Hexagonal CaMgHgS3 from first principles

This crystal was modelled from CaMgZnS3 (P-6; itself a randomly generated crystal) by replacing Zn by Hg.

Method
The geometry is from PBE (VASP, 500 eV cutoff) under symmetry constraints. Single-point runs followed with the hybrid HSE06@PBE (GPAW) and GLLB-SC (GPAW). Values from the machine-learned potential PET-MAD-S 1.6 follow a separate relaxation.

Computing times, on virtual CPUs of a shared server
Method | k-points | One run
PBE (VASP) | 7×7×11 | not given
GLLB-SC (GPAW) | 7×7×11 | 3.1 min on 2 CPUs
HSE06@PBE (GPAW) | 4×4×6 | 3.5 min on 4 CPUs
PET-MAD-S 1.6 | n/a | under 1 s on 1 CPU
One run is the wall time to compute the 6-atom cell from scratch, at fixed geometry with those k-points, plus any analysis of its bands, orbitals and charges, which differs between methods.

Spin-orbit coupling is left out of the properties listed below, though the crystal holds Hg. The formation energy's elemental references include the S8 molecule.

Structure
The crystal is hexagonal (P-6). Its primitive cell in extended XYZ format, in Å:
6
Lattice="6.667 0 0 -3.3335 5.7738 0 0 0 3.613" pbc="T T T"
Mg 0 0 1.807
S 1.147 1.605 0
S 4.703 0.191 0
S 4.15 3.978 0
Ca 3.333 1.925 1.807
Hg 0 3.849 0

Ca has 6 S at 2.85 Å; Mg has 6 S at 2.67 Å; Hg has 3 S at 2.52 Å.

Stability
At 0 K, PET-MAD-S 1.6 finds no imaginary vibration in a supercell of 48 atoms.

Properties
Band gap (eV): PBE gives 1.38, HSE06@PBE gives 2.20, GLLB-SC gives 2.64
Formation energy (eV/atom): PBE gives −1.100, PET-MAD-S 1.6 gives −1.337
Volume per atom (Å³): PBE gives 23.18, PET-MAD-S 1.6 gives 22.72
Bulk modulus (GPa): PET-MAD-S 1.6 gives 59
Harmonic-mean electron mass (m_e): PBE gives 0.273, GLLB-SC gives 0.374
Harmonic-mean hole mass (m_e): PBE gives 0.66, GLLB-SC gives 0.69

In PBE the gap is indirect; the valence edge is mainly S p; the conduction edge is mainly S p, S s and Hg s.